Relaxed point defects in Bi2O2S (Pnnm)

Each is one defect in a periodic cell, named by the atoms that it adds and removes. Nearby atoms may have rearranged, and its site needn't be the most stable one. Unless it was free, the lattice is the bulk crystal's, which may come from another functional.

Si in place of one Bi atom (Bi31O32S16Si, charge -1), loosely relaxed in r2SCAN:
80
Lattice="-7.8404 0 7.6979 -7.8404 0 -7.6979 0 -11.9647 0" pbc="T T T"
Bi -7.839 -5.815 -7.69
O -7.658 -9.074 -6.038
Bi -6.292 -1.709 -5.838
Bi -9.5 -10.288 -5.671
S -5.879 -5.9 -5.704
O -8.102 -2.887 -5.659
O -9.542 -8.951 -3.868
O -5.655 -8.937 -3.899
Bi -8.143 -4.171 -3.894
Bi -4.244 -4.218 -3.869
S -11.744 -11.863 -3.837
S -7.864 -11.837 -3.832
Bi -11.367 -7.692 -3.84
Bi -7.392 -7.627 -3.799
O -10.065 -2.977 -3.841
O -6.12 -2.983 -3.825
S -5.973 -6.047 -2.011
S -2.147 -5.911 -1.968
Bi -10.163 -1.661 -1.97
Bi -13.305 -10.233 -1.939
Bi -9.41 -10.201 -1.906
Bi -5.523 -10.233 -1.904
O -11.52 -8.958 -1.89
O -3.663 -8.984 -1.925
O -7.587 -8.915 -1.924
S -9.859 -6.011 -1.898
O -4.187 -2.985 -1.923
O -11.982 -2.933 -1.947
O -8.087 -2.935 -1.928
Bi -6.169 -1.737 -1.9
Bi -2.198 -1.767 -1.845
S -11.741 -11.885 -0.006
S -4.036 -11.872 -0.007
S -7.823 -11.839 -0.007
O -13.733 -8.953 -0.006
O -1.591 -8.966 -0.004
O -9.534 -8.873 -0.004
O -5.627 -8.919 -0.004
Si -15.456 -8.535 -0.006
Bi -3.486 -7.737 0.006
Bi -11.357 -7.608 0.006
Bi -7.467 -7.647 0.008
Bi -8.205 -4.168 -0.001
Bi -4.127 -4.211 0
Bi -12.081 -4.141 -0.002
O -6.134 -2.986 0.005
O -13.859 -2.897 0.007
O -10.054 -2.922 0.004
O -2.336 -2.947 0.007
S -0.145 -0.213 0.001
Bi -13.316 -10.221 1.916
Bi -9.416 -10.2 1.89
Bi -5.527 -10.233 1.883
O -11.522 -8.953 1.884
O -3.663 -8.986 1.921
O -7.587 -8.921 1.924
S -9.863 -6.013 1.887
O -4.189 -2.982 1.926
O -11.984 -2.931 1.947
O -8.089 -2.93 1.93
Bi -2.197 -1.773 1.867
Bi -6.171 -1.738 1.924
S -5.978 -6.048 2.013
S -2.144 -5.922 1.957
Bi -10.166 -1.659 1.992
S -11.746 -11.865 3.832
S -7.858 -11.839 3.822
Bi -7.388 -7.634 3.813
O -10.071 -2.978 3.845
O -6.12 -2.986 3.831
O -9.545 -8.95 3.857
O -5.65 -8.941 3.886
Bi -11.369 -7.687 3.85
Bi -8.143 -4.173 3.889
Bi -4.247 -4.22 3.866
Bi -9.502 -10.286 5.656
S -5.885 -5.889 5.693
O -8.106 -2.883 5.653
Bi -6.299 -1.709 5.862
O -7.661 -9.062 6.024

Si in place of one Bi atom (Bi31O32S16Si, charge +1), loosely relaxed in r2SCAN:
80
Lattice="-7.8404 0 7.6979 -7.8404 0 -7.6979 0 -11.9647 0" pbc="T T T"
O -7.463 -9.319 -5.914
O -8.149 -3.091 -5.826
Bi -6.326 -1.823 -5.846
Bi -9.432 -10.318 -5.648
O -9.474 -8.98 -3.864
O -10.083 -2.962 -3.877
O -6.192 -3.033 -3.884
S -7.905 -0.007 -3.852
S -11.74 -11.939 -3.831
O -5.536 -8.978 -3.845
Bi -7.34 -7.768 -3.821
Bi -11.301 -7.732 -3.756
Bi -8.303 -4.265 -3.819
Bi -4.195 -4.186 -3.828
S -5.994 -6.035 -2.148
S -2.148 -5.842 -1.976
O -4.226 -2.961 -1.974
Bi -10.239 -1.664 -2.038
Bi -6.279 -1.745 -2.011
Bi -13.247 -10.248 -1.887
O -11.464 -8.978 -1.872
O -7.541 -8.972 -1.907
S -9.921 -5.905 -1.938
O -12.053 -2.961 -1.95
O -8.139 -2.981 -1.947
Bi -2.31 -1.676 -1.907
Bi -9.327 -10.255 -1.828
Bi -5.352 -10.231 -1.8
O -3.516 -8.982 -1.819
Bi -0.398 -4.469 -0.062
Bi -12.071 -4.226 -0.138
S -3.948 -11.904 0.013
S -7.841 -11.844 0.01
O -9.482 -8.905 0.035
O -5.573 -8.894 0.026
Bi -7.422 -7.691 -0.008
Bi -8.234 -4.191 -0.016
Bi -4.248 -4.196 -0.017
O -14.034 -3.091 -0.028
O -10.125 -2.999 -0.036
O -6.207 -2.966 -0.037
O -2.335 -3.011 -0.044
S -0.142 -0.217 -0.025
S -11.794 -0.031 -0.028
O -13.519 -9.133 0.13
Bi -11.357 -7.73 0.13
Bi -3.296 -7.622 0.124
O -1.335 -8.68 0.238
Si -15.174 -8.532 0.255
S -14.51 -6.578 1.079
O -4.26 -2.913 1.829
Bi -6.223 -1.702 1.849
Bi -5.472 -10.156 1.914
O -3.597 -8.962 1.939
O -7.505 -8.893 1.938
S -9.986 -5.98 1.893
S -2.262 -5.717 1.885
O -12.079 -2.98 1.868
O -8.153 -2.899 1.869
Bi -2.293 -1.788 1.863
Bi -10.268 -1.695 1.858
Bi -13.169 -10.376 2.05
Bi -9.282 -10.195 2.008
O -11.413 -9.008 1.976
S -6.034 -5.957 1.977
Bi -4.4 -4.289 3.813
Bi -8.191 -4.161 3.799
O -10.136 -2.952 3.811
O -6.214 -2.935 3.778
S -11.685 -11.945 3.916
O -5.573 -8.897 3.906
Bi -7.276 -7.537 3.871
S -7.809 -11.762 3.994
O -9.409 -8.912 3.951
Bi -11.264 -7.719 3.968
S -5.959 -5.732 5.565
O -8.171 -2.947 5.688
Bi -9.249 -10.139 5.834
Bi -6.342 -1.72 5.813
O -7.456 -8.829 6.244

Si in place of one Bi atom (Bi31O32S16Si, charge +3), loosely relaxed in r2SCAN:
80
Lattice="-7.8404 0 7.6979 -7.8404 0 -7.6979 0 -11.9647 0" pbc="T T T"
O -7.466 -9.063 -6.004
Bi -6.34 -1.766 -5.805
Bi -9.341 -10.267 -5.675
O -8.184 -2.994 -5.745
S -11.656 -11.933 -3.879
O -6.201 -3.003 -3.858
S -7.833 -11.902 -3.849
S -3.86 -11.915 -3.783
O -9.39 -8.916 -3.85
O -5.566 -8.935 -3.842
Bi -11.278 -7.725 -3.811
Bi -8.281 -4.188 -3.784
Bi -4.218 -4.179 -3.776
O -10.132 -2.963 -3.823
Bi -7.372 -7.714 -3.693
Bi -13.188 -10.332 -1.983
S -5.982 -5.977 -1.977
Bi -9.305 -10.234 -1.87
O -11.415 -9.018 -1.918
O -3.523 -8.987 -1.862
O -7.515 -8.903 -1.893
S -9.855 -5.975 -1.889
S -2.183 -5.79 -1.934
O -4.258 -2.956 -1.939
O -12.04 -2.931 -1.887
O -8.149 -2.939 -1.905
Bi -6.296 -1.704 -1.947
Bi -2.373 -1.66 -1.893
Bi -10.242 -1.626 -1.919
Bi -5.37 -10.215 -1.835
S -13.827 -6.075 -1.706
S -3.916 -11.894 0.003
S -7.79 -11.843 0.02
O -13.602 -9.283 -0.013
O -9.433 -8.902 0.023
O -5.524 -8.866 0.035
O -1.341 -8.86 0.017
Si -15.233 -8.709 0.003
Bi -11.238 -7.696 0.017
Bi -3.29 -7.67 0.038
Bi -0.601 -4.286 -0.022
Bi -8.221 -4.187 0.012
Bi -4.334 -4.199 0.014
Bi -12.04 -4.138 -0.034
O -14.04 -3.068 0.021
O -10.103 -2.965 0.016
O -6.202 -2.939 0.023
O -2.426 -2.94 0.005
S -0.159 -0.163 0.006
S -11.727 -0.01 0.006
Bi -7.356 -7.637 0.075
S -14.56 -6.6 0.176
Bi -9.297 -10.236 1.92
Bi -5.397 -10.186 1.888
O -11.459 -8.975 1.932
O -3.516 -8.974 1.93
S -9.962 -5.982 1.9
S -2.187 -5.763 1.948
O -12.066 -2.936 1.913
O -8.16 -2.922 1.946
Bi -2.339 -1.677 1.918
Bi -13.21 -10.305 2.002
O -7.499 -8.944 1.963
O -4.245 -2.945 1.969
Bi -10.255 -1.658 1.952
Bi -6.299 -1.695 1.98
S -6.019 -5.959 2.097
Bi -8.237 -4.195 3.83
Bi -4.25 -4.184 3.791
S -7.838 -11.894 3.874
O -9.435 -8.952 3.889
O -5.538 -8.936 3.875
Bi -11.27 -7.739 3.891
Bi -7.355 -7.72 3.87
O -10.151 -2.971 3.854
O -6.2 -2.996 3.886
Bi -9.357 -10.284 5.726
O -8.204 -2.941 5.739
Bi -6.357 -1.75 5.857
O -7.49 -9.045 6.008

Si in place of one Bi atom (Bi31O32S16Si, atomic moments summing to 0.6 μB), loosely relaxed in r2SCAN:
80
Lattice="-7.8404 0 7.6979 -7.8404 0 -7.6979 0 -11.9647 0" pbc="T T T"
O -7.668 -9.07 -6.026
Bi -6.31 -1.736 -5.843
S -5.943 -5.871 -5.747
O -8.112 -2.94 -5.687
Bi -9.515 -10.32 -5.629
O -9.537 -8.962 -3.863
O -5.64 -8.928 -3.895
Bi -8.141 -4.186 -3.886
Bi -4.25 -4.204 -3.866
S -7.865 -11.853 -3.842
S -11.737 -11.837 -3.835
Bi -11.361 -7.709 -3.839
Bi -7.396 -7.633 -3.797
O -10.07 -2.984 -3.84
O -6.134 -2.981 -3.829
Bi -13.278 -10.254 -1.966
S -5.97 -6.041 -2.025
S -2.114 -5.921 -1.963
Bi -10.159 -1.675 -1.962
Bi -9.396 -10.204 -1.895
Bi -5.517 -10.229 -1.897
O -11.515 -8.957 -1.897
O -3.648 -8.985 -1.915
O -7.575 -8.916 -1.921
S -9.886 -6.009 -1.89
O -4.194 -2.991 -1.927
O -11.992 -2.933 -1.939
O -8.089 -2.934 -1.927
Bi -6.177 -1.734 -1.902
Bi -2.197 -1.81 -1.827
S -11.742 -11.877 -0.006
S -7.813 -11.853 -0.009
S -4.027 -11.886 -0.011
O -13.778 -8.974 -0.007
O -9.528 -8.868 -0.006
O -5.61 -8.911 -0.006
O -1.556 -8.948 -0.009
Si -15.473 -8.712 -0.006
Bi -3.474 -7.73 0.006
Bi -11.335 -7.595 0.005
Bi -7.456 -7.644 0.006
Bi -0.019 -5.533 0.008
Bi -8.193 -4.17 -0.005
Bi -4.141 -4.223 -0.003
Bi -12.074 -4.146 -0.005
O -6.131 -2.974 0.004
O -2.332 -2.998 0.006
O -13.905 -2.948 0.005
O -10.047 -2.929 0.002
S -0.133 -0.19 -0.003
Bi -13.282 -10.245 1.943
Bi -9.401 -10.201 1.878
Bi -5.517 -10.232 1.873
O -11.515 -8.953 1.891
O -3.647 -8.987 1.911
O -7.575 -8.919 1.922
S -9.887 -6.012 1.882
S -2.106 -5.929 1.948
O -4.194 -2.99 1.928
O -11.995 -2.93 1.936
O -8.091 -2.932 1.926
Bi -2.197 -1.816 1.851
Bi -6.178 -1.737 1.93
S -5.969 -6.044 2.025
Bi -10.16 -1.674 1.984
S -7.865 -11.86 3.829
S -11.739 -11.837 3.824
O -9.541 -8.96 3.849
Bi -11.362 -7.701 3.85
Bi -7.391 -7.635 3.806
O -10.076 -2.983 3.845
O -6.134 -2.985 3.836
O -5.635 -8.931 3.879
Bi -8.145 -4.186 3.882
Bi -4.253 -4.209 3.864
Bi -9.519 -10.315 5.613
S -5.937 -5.868 5.733
O -8.115 -2.937 5.683
Bi -6.317 -1.733 5.867
O -7.669 -9.065 6.014

Si in place of one Bi atom (Bi31O32S16Si, charge +2, atomic moments summing to 0.7 μB), loosely relaxed in r2SCAN:
80
Lattice="-7.8404 0 7.6979 -7.8404 0 -7.6979 0 -11.9647 0" pbc="T T T"
O -7.458 -9.209 -5.943
O -8.17 -3.045 -5.792
Bi -6.337 -1.799 -5.827
Bi -9.385 -10.302 -5.667
S -11.692 -11.931 -3.856
O -9.416 -8.938 -3.859
O -6.202 -3.014 -3.876
S -7.872 -11.953 -3.85
S -3.842 -11.922 -3.766
O -5.556 -8.972 -3.843
Bi -7.356 -7.755 -3.751
Bi -11.289 -7.724 -3.775
Bi -8.285 -4.243 -3.804
Bi -4.208 -4.178 -3.803
O -10.114 -2.978 -3.846
S -6 -5.989 -2.059
S -2.179 -5.807 -1.966
O -4.251 -2.956 -1.959
Bi -6.294 -1.727 -1.984
Bi -10.235 -1.645 -1.973
Bi -13.215 -10.307 -1.944
Bi -9.314 -10.228 -1.854
O -11.434 -9.012 -1.897
O -7.523 -8.915 -1.916
S -9.891 -5.932 -1.911
O -8.145 -2.97 -1.932
O -12.043 -2.936 -1.925
Bi -2.359 -1.67 -1.891
Bi -5.35 -10.226 -1.813
O -3.52 -8.985 -1.834
Bi -0.512 -4.372 -0.06
Bi -12.056 -4.175 -0.099
S -3.926 -11.909 0.013
S -7.789 -11.829 0.01
O -9.455 -8.902 0.027
O -5.545 -8.871 0.033
Bi -7.381 -7.646 0.044
Bi -8.226 -4.19 -0.003
Bi -4.301 -4.196 -0.002
O -14.043 -3.082 -0.01
O -10.108 -2.976 -0.008
O -2.394 -2.977 -0.011
O -6.207 -2.941 -0.003
S -0.156 -0.191 -0.005
S -11.747 -0.024 -0.016
O -13.562 -9.226 0.054
O -1.332 -8.78 0.12
Si -15.196 -8.609 0.129
Bi -11.316 -7.737 0.068
Bi -3.287 -7.659 0.078
S -14.534 -6.587 0.633
Bi -5.434 -10.161 1.912
O -3.551 -8.966 1.939
S -10.017 -5.957 1.898
S -2.235 -5.74 1.939
O -12.073 -2.959 1.888
O -8.158 -2.911 1.915
O -4.266 -2.935 1.917
Bi -10.272 -1.674 1.906
Bi -6.265 -1.696 1.92
Bi -2.322 -1.738 1.898
Bi -13.192 -10.359 2.022
Bi -9.278 -10.21 1.961
O -11.446 -9.003 1.952
O -7.496 -8.906 1.959
S -6.049 -5.933 2.034
Bi -8.218 -4.18 3.815
Bi -4.314 -4.221 3.799
O -10.147 -2.965 3.83
O -6.213 -2.962 3.841
S -7.801 -11.817 3.923
O -9.423 -8.928 3.921
O -5.557 -8.916 3.894
Bi -11.272 -7.742 3.924
Bi -7.311 -7.615 3.907
S -5.907 -5.89 5.72
O -8.189 -2.951 5.718
Bi -9.299 -10.224 5.768
Bi -6.35 -1.742 5.834
O -7.468 -8.952 6.124
